Relaxed structures from a DFT study of the etch step (*O)SiF3 + HCl(g) → *OH + SiClF3(g) (HCl breaking the last Si-O back bond; once the site has reacted with 1 HF) on amorphous SiO2 with 4.1 OH per nm²

They can include metastable forms and reference structures, such as a clean host or a free molecule. Learned potentials proposed many of the starting structures, and made any amorphous part.

A slab (ClF3H12O58Si29), relaxed in r2SCAN+rVV10 with the first 34 atoms held:
103
Lattice="12.0481 0 0 -0.1842 12.0409 0 0 0 25" pbc="T T F"
H 6.495 8.504 6
H 1.397 2.37 6.221
H 5.891 4.253 6.189
H 11.44 11.547 6.235
O 0.269 11.591 6.618
O 0.771 2.226 6.933
O 8.161 3.645 7.092
H 10.633 4.226 7.212
Si 6.606 3.958 7.436
Si 6.571 8.685 7.449
Si 0.771 0.764 7.654
O 7.192 10.182 7.744
H 2.94 4.14 7.884
Si 9.444 3.98 8.027
O 5.941 2.668 8.148
O 7.549 7.546 8.092
O 5.076 8.57 8.086
O 2.237 0.405 8.21
O 6.488 5.182 8.481
O 9.145 0.083 8.704
O 11.695 0.874 8.784
O 9.067 5.368 8.81
O 3.884 10.753 8.875
O 9.703 2.679 8.951
Si 7.654 6.183 8.968
Si 7.948 10.878 9.001
Si 3.326 0.06 9.347
Si 10.2 1.178 9.301
Si 4.285 9.267 9.312
O 8.806 9.659 9.647
O 2.968 8.441 9.835
O 6.863 11.426 10.101
O 5.329 9.28 10.562
O 2.308 11.819 10.685
Si 3.018 4.291 9.33
O 3.016 5.887 9.468
O 4.472 1.162 9.658
Si 5.364 2.51 9.661
O 4.386 3.742 9.992
O 1.805 3.585 10.145
O 7.299 6.464 10.507
Si 2.85 7.023 10.57
O 6.556 2.616 10.766
O 10.35 1.114 10.904
Si 9.165 9.468 11.227
O 1.39 6.792 11.259
O 10.639 10.016 11.526
O 11.736 3.295 11.559
O 4.12 7.038 11.59
Si 1.306 3.308 11.663
O 8.999 7.949 11.734
Si 7.09 11.504 11.715
O 9.052 3.209 11.787
Si 10.466 2.368 11.93
Si 4.984 8.39 11.923
O 7.981 0.87 12.041
Si 7.612 2.437 11.979
Si 7.668 7.044 11.966
Si 1.99 0.276 12.135
O 8.107 10.322 12.102
O 1.946 1.913 12.213
O 0.31 11.791 12.355
O 6.409 7.918 12.534
O 1.728 4.579 12.622
H 8.533 5.138 12.742
Si 1.177 6.115 12.717
O 5.835 11.402 12.732
Si 11.369 10.623 12.835
O 4.029 9.259 12.89
O 7.973 5.869 13.031
O 2.738 11.605 13.249
O 10.727 1.849 13.419
O 7.088 2.853 13.446
O 11.726 6.069 13.38
O 0.158 9.359 13.422
O 1.921 7.191 13.7
O 10.306 11.295 13.864
Si 3.381 10.293 13.961
Si 1.134 8.483 14.365
Si 5.926 11.431 14.395
Si 10.242 0.743 14.514
H 7.537 9.858 14.467
O 8.724 1.181 14.846
Si 7.332 2.015 14.845
F 8.275 8.071 14.8
O 6.166 0.9 14.938
O 2.287 9.49 14.865
O 7.214 10.635 14.929
O 4.548 10.789 14.939
Si 11.549 6.298 14.996
O 9.988 6.196 15.357
O 0.145 7.734 15.434
O 11.162 0.77 15.833
O 0.191 5.082 15.837
Si 8.659 6.937 15.818
F 7.476 5.916 15.938
H 7.297 3.96 15.967
H 1.138 5.097 15.997
O 7.213 3.012 16.093
H 10.97 1.454 16.487
H 11.217 4.073 16.914
F 8.847 7.607 17.216
Cl 10.326 3.404 17.591

A slab (ClF3H12O58Si29), relaxed in r2SCAN+rVV10 with the first 34 atoms held:
103
Lattice="12.0481 0 0 -0.1842 12.0409 0 0 0 25" pbc="T T F"
H 6.495 8.504 6
H 1.397 2.37 6.221
H 5.891 4.253 6.189
H 11.44 11.547 6.235
O 0.269 11.591 6.618
O 0.771 2.226 6.933
O 8.161 3.645 7.092
H 10.633 4.226 7.212
Si 6.606 3.958 7.436
Si 6.571 8.685 7.449
Si 0.771 0.764 7.654
O 7.192 10.182 7.744
H 2.94 4.14 7.884
Si 9.444 3.98 8.027
O 5.941 2.668 8.148
O 7.549 7.546 8.092
O 5.076 8.57 8.086
O 2.237 0.405 8.21
O 6.488 5.182 8.481
O 9.145 0.083 8.704
O 11.695 0.874 8.784
O 9.067 5.368 8.81
O 3.884 10.753 8.875
O 9.703 2.679 8.951
Si 7.654 6.183 8.968
Si 7.948 10.878 9.001
Si 3.326 0.06 9.347
Si 10.2 1.178 9.301
Si 4.285 9.267 9.312
O 8.806 9.659 9.647
O 2.968 8.441 9.835
O 6.863 11.426 10.101
O 5.329 9.28 10.562
O 2.308 11.819 10.685
Si 3.021 4.3 9.334
O 3.021 5.894 9.475
O 4.471 1.163 9.657
Si 5.365 2.51 9.662
O 4.388 3.743 9.991
O 1.809 3.609 10.164
O 7.29 6.481 10.497
Si 2.845 7.028 10.581
O 6.548 2.602 10.779
O 10.351 1.11 10.902
Si 9.163 9.453 11.227
O 1.386 6.792 11.271
O 11.718 3.303 11.538
O 10.64 9.992 11.529
O 4.111 7.048 11.603
Si 1.287 3.324 11.672
Si 7.094 11.508 11.707
O 9.044 3.205 11.792
O 8.986 7.942 11.753
Si 10.46 2.369 11.92
Si 4.983 8.397 11.928
O 8.006 0.862 12.034
Si 7.609 2.425 11.99
Si 7.65 7.03 11.969
Si 1.992 0.285 12.134
O 8.112 10.323 12.107
O 1.925 1.922 12.215
O 0.315 11.785 12.345
O 6.408 7.925 12.53
O 1.659 4.589 12.659
H 8.513 5.12 12.725
Si 1.151 6.141 12.742
O 5.844 11.425 12.728
Si 11.391 10.604 12.824
O 4.037 9.285 12.885
O 7.918 5.827 13.002
O 2.745 11.627 13.254
O 10.743 1.846 13.406
O 11.689 6.159 13.387
O 0.192 9.352 13.411
O 7.098 2.8 13.469
O 1.937 7.201 13.703
O 10.326 11.275 13.859
Si 3.399 10.316 13.963
H 7.738 10.105 14.154
Si 1.174 8.495 14.375
Si 5.955 11.41 14.39
Si 10.298 0.729 14.502
O 8.786 1.147 14.882
Si 7.389 1.983 14.867
Si 11.315 6.529 14.941
O 2.312 9.512 14.873
O 7.208 10.507 14.85
O 4.565 10.809 14.944
O 6.226 0.865 14.973
O 9.758 6.89 15.057
F 7.25 7.502 15.318
O 0.188 7.772 15.457
O 11.265 0.767 15.79
O 11.555 5.228 15.912
O 7.296 3.052 16.056
H 0.418 4.971 16.087
Si 8.543 7.087 16.082
H 11.081 1.428 16.467
H 8.004 3.126 16.703
H 10.62 4.127 16.944
F 8.29 5.757 16.87
F 8.893 8.2 17.123
Cl 10.184 3.194 17.758

A slab (ClF3H12O58Si29), relaxed in r2SCAN+rVV10 with the first 34 atoms held:
103
Lattice="12.0481 0 0 -0.1842 12.0409 0 0 0 25" pbc="T T F"
H 6.495 8.504 6
H 1.397 2.37 6.221
H 5.891 4.253 6.189
H 11.44 11.547 6.235
O 0.269 11.591 6.618
O 0.771 2.226 6.933
O 8.161 3.645 7.092
H 10.633 4.226 7.212
Si 6.606 3.958 7.436
Si 6.571 8.685 7.449
Si 0.771 0.764 7.654
O 7.192 10.182 7.744
H 2.94 4.14 7.884
Si 9.444 3.98 8.027
O 5.941 2.668 8.148
O 7.549 7.546 8.092
O 5.076 8.57 8.086
O 2.237 0.405 8.21
O 6.488 5.182 8.481
O 9.145 0.083 8.704
O 11.695 0.874 8.784
O 9.067 5.368 8.81
O 3.884 10.753 8.875
O 9.703 2.679 8.951
Si 7.654 6.183 8.968
Si 7.948 10.878 9.001
Si 3.326 0.06 9.347
Si 10.2 1.178 9.301
Si 4.285 9.267 9.312
O 8.806 9.659 9.647
O 2.968 8.441 9.835
O 6.863 11.426 10.101
O 5.329 9.28 10.562
O 2.308 11.819 10.685
Si 3.023 4.293 9.332
O 3.016 5.887 9.477
O 4.471 1.163 9.659
Si 5.368 2.509 9.663
O 4.391 3.743 9.992
O 1.815 3.583 10.152
O 7.283 6.444 10.507
Si 2.849 7.026 10.578
O 6.554 2.606 10.776
O 10.358 1.111 10.903
Si 9.17 9.457 11.222
O 1.389 6.786 11.27
O 11.733 3.301 11.548
O 10.646 9.99 11.536
O 4.117 7.047 11.599
Si 1.303 3.305 11.665
O 8.999 7.93 11.679
Si 7.098 11.504 11.711
O 9.054 3.206 11.786
Si 10.468 2.37 11.921
Si 4.991 8.395 11.929
O 8.001 0.864 12.033
Si 7.618 2.43 11.985
Si 7.667 7.04 11.956
Si 1.989 0.268 12.137
O 8.12 10.323 12.106
O 1.927 1.905 12.222
O 0.316 11.764 12.36
O 6.42 7.925 12.525
O 1.714 4.571 12.637
Si 1.176 6.113 12.731
O 5.852 11.416 12.737
H 8.553 5.168 12.801
Si 11.382 10.591 12.842
O 4.047 9.271 12.9
O 7.977 5.9 13.05
O 2.741 11.604 13.251
O 10.742 1.849 13.411
O 11.73 6.069 13.413
O 0.161 9.332 13.446
O 7.113 2.822 13.463
O 1.937 7.183 13.703
O 10.319 11.279 13.868
Si 3.391 10.298 13.971
H 7.807 10.187 14.302
Si 1.157 8.466 14.384
F 8.853 8.455 14.437
Si 5.932 11.426 14.401
Si 10.286 0.734 14.503
O 6.191 0.898 14.948
O 8.764 1.137 14.859
Si 7.377 1.991 14.859
O 2.301 9.486 14.872
O 7.153 10.521 14.924
Si 11.509 6.315 15.021
O 4.543 10.818 14.953
O 9.947 6.333 15.399
O 0.19 7.709 15.466
Si 8.824 7.451 15.651
O 11.232 0.775 15.805
F 7.417 6.812 15.815
H 0.962 4.823 15.879
O 0.026 5.039 15.877
O 7.299 3.018 16.088
H 11.038 1.435 16.481
H 8.104 3.241 16.566
H 11.046 4.099 16.866
F 9.153 8.268 16.941
Cl 10.271 3.352 17.629

A slab (H12O58Si28), relaxed in r2SCAN+rVV10 with the first 34 atoms held:
98
Lattice="12.0481 0 0 -0.1842 12.0409 0 0 0 25" pbc="T T F"
H 6.495 8.504 6
H 1.397 2.37 6.221
H 5.891 4.253 6.189
H 11.44 11.547 6.235
O 0.269 11.591 6.618
O 0.771 2.226 6.933
O 8.161 3.645 7.092
H 10.633 4.226 7.212
Si 6.606 3.958 7.436
Si 6.571 8.685 7.449
Si 0.771 0.764 7.654
O 7.192 10.182 7.744
H 2.94 4.14 7.884
Si 9.444 3.98 8.027
O 5.941 2.668 8.148
O 7.549 7.546 8.092
O 5.076 8.57 8.086
O 2.237 0.405 8.21
O 6.488 5.182 8.481
O 9.145 0.083 8.704
O 11.695 0.874 8.784
O 9.067 5.368 8.81
O 3.884 10.753 8.875
O 9.703 2.679 8.951
Si 7.654 6.183 8.968
Si 7.948 10.878 9.001
Si 3.326 0.06 9.347
Si 10.2 1.178 9.301
Si 4.285 9.267 9.312
O 8.806 9.659 9.647
O 2.968 8.441 9.835
O 6.863 11.426 10.101
O 5.329 9.28 10.562
O 2.308 11.819 10.685
Si 3.019 4.303 9.332
O 3.028 5.897 9.474
O 4.472 1.162 9.658
Si 5.36 2.513 9.661
O 4.387 3.746 9.989
O 1.81 3.604 10.155
O 7.289 6.446 10.509
Si 2.845 7.027 10.585
O 6.54 2.614 10.784
O 10.341 1.114 10.902
Si 9.175 9.469 11.224
O 1.396 6.787 11.274
O 11.724 3.3 11.527
O 10.653 9.999 11.522
O 4.12 7.05 11.601
Si 1.294 3.326 11.668
O 8.986 7.95 11.716
Si 7.097 11.504 11.709
O 9.041 3.219 11.773
Si 10.46 2.382 11.907
Si 4.977 8.404 11.932
O 7.995 0.867 12.031
Si 7.613 2.429 11.979
Si 7.651 7.059 11.95
Si 1.987 0.287 12.132
O 8.134 10.34 12.109
O 1.936 1.924 12.209
O 0.299 11.811 12.332
O 6.408 7.929 12.531
O 1.673 4.585 12.647
H 8.486 5.133 12.723
Si 1.144 6.133 12.748
O 5.855 11.409 12.736
Si 11.412 10.6 12.816
O 4.035 9.286 12.895
O 7.973 5.891 13.036
O 11.672 6.158 13.325
O 2.719 11.611 13.258
O 10.719 1.861 13.398
O 0.245 9.366 13.368
O 7.134 2.808 13.476
O 1.932 7.187 13.713
O 10.352 11.262 13.872
Si 3.372 10.303 13.975
H 8.991 6.739 14.339
Si 1.154 8.472 14.379
H 7.909 10.273 14.384
Si 5.941 11.381 14.398
Si 10.323 0.725 14.482
Si 7.426 1.938 14.846
Si 11.153 6.615 14.827
O 9.679 7.261 14.784
O 8.788 1.059 14.86
O 2.3 9.488 14.89
O 7.114 10.405 14.908
O 4.537 10.818 14.949
O 6.238 0.852 14.954
O 0.109 7.783 15.409
O 11.24 5.258 15.72
O 11.301 0.8 15.764
H 6.942 3.752 16.043
O 7.488 2.965 16.088
H 11.355 1.628 16.243
H 10.822 5.284 16.583

A slab (H12O58Si28), relaxed in r2SCAN+rVV10 with the first 34 atoms held:
98
Lattice="12.0481 0 0 -0.1842 12.0409 0 0 0 25" pbc="T T F"
H 6.495 8.504 6
H 1.397 2.37 6.221
H 5.891 4.253 6.189
H 11.44 11.547 6.235
O 0.269 11.591 6.618
O 0.771 2.226 6.933
O 8.161 3.645 7.092
H 10.633 4.226 7.212
Si 6.606 3.958 7.436
Si 6.571 8.685 7.449
Si 0.771 0.764 7.654
O 7.192 10.182 7.744
H 2.94 4.14 7.884
Si 9.444 3.98 8.027
O 5.941 2.668 8.148
O 7.549 7.546 8.092
O 5.076 8.57 8.086
O 2.237 0.405 8.21
O 6.488 5.182 8.481
O 9.145 0.083 8.704
O 11.695 0.874 8.784
O 9.067 5.368 8.81
O 3.884 10.753 8.875
O 9.703 2.679 8.951
Si 7.654 6.183 8.968
Si 7.948 10.878 9.001
Si 3.326 0.06 9.347
Si 10.2 1.178 9.301
Si 4.285 9.267 9.312
O 8.806 9.659 9.647
O 2.968 8.441 9.835
O 6.863 11.426 10.101
O 5.329 9.28 10.562
O 2.308 11.819 10.685
Si 3.018 4.304 9.332
O 3.03 5.898 9.473
O 4.473 1.162 9.658
Si 5.36 2.512 9.661
O 4.386 3.745 9.99
O 1.809 3.607 10.157
O 7.289 6.445 10.509
Si 2.846 7.027 10.585
O 6.541 2.615 10.785
O 10.34 1.112 10.902
Si 9.177 9.468 11.222
O 1.397 6.787 11.275
O 11.724 3.297 11.532
O 10.656 9.996 11.515
O 4.121 7.05 11.6
Si 1.294 3.327 11.671
O 8.986 7.949 11.714
Si 7.098 11.502 11.709
O 9.043 3.216 11.777
Si 10.461 2.377 11.911
Si 4.977 8.404 11.932
O 7.994 0.866 12.032
Si 7.614 2.428 11.98
Si 7.652 7.058 11.95
Si 1.987 0.288 12.132
O 8.137 10.34 12.108
O 1.938 1.925 12.209
O 0.299 11.812 12.33
O 6.409 7.93 12.531
O 1.671 4.587 12.65
H 8.487 5.134 12.729
Si 1.144 6.135 12.749
O 5.857 11.406 12.737
Si 11.415 10.598 12.809
O 4.034 9.286 12.895
O 7.97 5.892 13.038
O 11.67 6.166 13.322
O 2.72 11.613 13.258
O 10.72 1.853 13.401
O 0.251 9.365 13.358
O 7.135 2.806 13.478
O 1.933 7.187 13.714
O 10.35 11.255 13.863
Si 3.373 10.304 13.975
H 8.987 6.752 14.337
Si 1.157 8.475 14.376
H 7.912 10.272 14.387
Si 5.943 11.378 14.399
Si 10.321 0.714 14.481
Si 7.426 1.935 14.847
Si 11.148 6.63 14.821
O 9.676 7.281 14.771
O 8.788 1.056 14.862
O 2.302 9.49 14.89
O 7.116 10.404 14.909
O 4.538 10.817 14.949
O 6.237 0.85 14.954
O 0.107 7.793 15.406
O 11.228 5.274 15.717
O 11.295 0.768 15.766
O 7.49 2.96 16.091
H 6.913 3.725 16.068
H 11.297 1.558 16.308
H 10.834 5.31 16.591

A slab (H12O58Si28), relaxed in r2SCAN+rVV10 with the first 34 atoms held:
98
Lattice="12.0481 0 0 -0.1842 12.0409 0 0 0 25" pbc="T T F"
H 6.495 8.504 6
H 1.397 2.37 6.221
H 5.891 4.253 6.189
H 11.44 11.547 6.235
O 0.269 11.591 6.618
O 0.771 2.226 6.933
O 8.161 3.645 7.092
H 10.633 4.226 7.212
Si 6.606 3.958 7.436
Si 6.571 8.685 7.449
Si 0.771 0.764 7.654
O 7.192 10.182 7.744
H 2.94 4.14 7.884
Si 9.444 3.98 8.027
O 5.941 2.668 8.148
O 7.549 7.546 8.092
O 5.076 8.57 8.086
O 2.237 0.405 8.21
O 6.488 5.182 8.481
O 9.145 0.083 8.704
O 11.695 0.874 8.784
O 9.067 5.368 8.81
O 3.884 10.753 8.875
O 9.703 2.679 8.951
Si 7.654 6.183 8.968
Si 7.948 10.878 9.001
Si 3.326 0.06 9.347
Si 10.2 1.178 9.301
Si 4.285 9.267 9.312
O 8.806 9.659 9.647
O 2.968 8.441 9.835
O 6.863 11.426 10.101
O 5.329 9.28 10.562
O 2.308 11.819 10.685
Si 3.018 4.304 9.331
O 3.031 5.898 9.47
O 4.473 1.162 9.658
Si 5.359 2.513 9.66
O 4.385 3.746 9.989
O 1.807 3.603 10.149
O 7.3 6.456 10.509
Si 2.844 7.026 10.583
O 6.54 2.619 10.783
O 10.344 1.119 10.903
Si 9.174 9.476 11.225
O 1.394 6.785 11.267
O 11.727 3.305 11.531
O 10.649 10.019 11.514
O 4.121 7.048 11.597
Si 1.299 3.33 11.667
O 8.993 7.962 11.735
Si 7.093 11.508 11.708
O 9.04 3.222 11.777
Si 10.462 2.388 11.907
Si 4.979 8.399 11.931
O 7.998 0.87 12.021
Si 7.611 2.43 11.979
Si 7.661 7.06 11.955
Si 1.989 0.291 12.131
O 8.129 10.344 12.11
O 1.941 1.927 12.205
O 0.299 11.822 12.338
O 6.411 7.922 12.532
O 1.684 4.588 12.639
H 8.48 5.109 12.664
Si 1.143 6.132 12.743
O 5.849 11.42 12.734
Si 11.41 10.609 12.812
O 4.038 9.283 12.895
O 8.001 5.874 13.014
O 11.675 6.154 13.329
O 2.722 11.61 13.253
O 10.72 1.876 13.404
O 0.231 9.372 13.367
O 7.127 2.802 13.475
O 1.929 7.196 13.7
O 10.348 11.268 13.873
Si 3.367 10.298 13.971
H 7.889 10.284 14.348
H 9.072 6.49 14.35
Si 1.142 8.47 14.371
Si 5.929 11.385 14.397
Si 10.311 0.739 14.476
O 8.764 1.033 14.831
Si 7.413 1.93 14.845
Si 11.257 6.501 14.907
O 2.285 9.494 14.881
O 7.111 10.415 14.898
O 4.53 10.812 14.949
O 6.214 0.856 14.958
O 9.7 6.88 14.979
O 0.105 7.787 15.407
O 11.278 0.981 15.746
O 11.707 5.274 15.863
H 11.143 4.505 15.958
O 7.51 2.943 16.092
H 6.878 3.661 16.154
H 11.279 0.352 16.469
